Relaxed crystal structures

W2N3 (P-62m), relaxed in r2SCAN:
{"group": "P-62m", "cell": {"a": 4.921, "c": 5.337}, "sites": [["W", "1a", 0, 0, 0], ["W", "2c", "1/3", "2/3", 0], ["W", "1b", 0, 0, 0.5], ["N", "6i", 0.3173, 0, 0.2421]]}

W3N2 (R-3m), relaxed in r2SCAN:
{"group": "R-3m", "cell": {"a": 2.839, "c": 24.245}, "sites": [["W", "3a", 0, 0, 0], ["W", "6c", 0, 0, 0.1186], ["N", "6c", 0, 0, 0.2721]]}

W7N (Amm2), relaxed in r2SCAN:
{"group": "Amm2", "cell": {"a": 16.319, "b": 3.114, "c": 4.567}, "sites": [["N", "2a", 0, 0, 0.366], ["W", "4c", 0.0881, 0, 0.0211], ["W", "4c", 0.2254, 0, 0.4962], ["W", "4c", 0.3629, 0, 0.9905], ["W", "2b", 0.5, 0, 0.4895]]}

W9N (Amm2), relaxed in r2SCAN:
{"group": "Amm2", "cell": {"a": 20.808, "b": 3.125, "c": 4.549}, "sites": [["N", "2a", 0, 0, 0.366], ["W", "4c", 0.0691, 0, 0.0205], ["W", "4c", 0.1768, 0, 0.4961], ["W", "4c", 0.2847, 0, 0.9907], ["W", "4c", 0.3922, 0, 0.4892], ["W", "2b", 0.5, 0, 0.9886]]}

W7N (I4/mmm), relaxed in r2SCAN:
{"group": "I4/mmm", "cell": {"a": 3.124, "c": 23.966}, "sites": [["W", "2a", 0, 0, 0], ["N", "2b", 0, 0, 0.5], ["W", "4e", 0, 0, 0.4154], ["W", "4e", 0, 0, 0.1495], ["W", "4e", 0, 0, 0.2828]]}

W8N (Fmm2), relaxed in r2SCAN:
{"group": "Fmm2", "cell": {"a": 37.099, "b": 3.122, "c": 4.557}, "sites": [["N", "4a", 0, 0, 0.366], ["W", "8d", 0.0387, 0, 0.0207], ["W", "8d", 0.0991, 0, 0.4975], ["W", "8d", 0.1596, 0, 0.9929], ["W", "8d", 0.2198, 0, 0.4917]]}

W7N (C2/m), relaxed in r2SCAN:
{"group": "C2/m", "cell": {"a": 4.574, "b": 3.112, "c": 32.601, "beta": 89.96}, "sites": [["W", "4i", 0.7883, 0, 0.034], ["N", "4i", 0.1287, 0, 0.0786], ["W", "4i", 0.7838, 0, 0.1223], ["W", "4i", 0.2576, 0, 0.1911], ["W", "4i", 0.7519, 0, 0.2599], ["W", "4i", 0.2505, 0, 0.3284], ["W", "4i", 0.7505, 0, 0.3971], ["W", "4i", 0.2503, 0, 0.4657]]}

W7N (I4/m), relaxed in r2SCAN:
{"group": "I4/m", "cell": {"a": 6.935, "c": 9.914}, "sites": [["W", "8h", 0.403, 0.8032, 0], ["W", "4e", 0, 0, 0.3507], ["W", "16i", 0.2901, 0.0973, 0.1646], ["N", "4e", 0, 0, 0.1456]]}
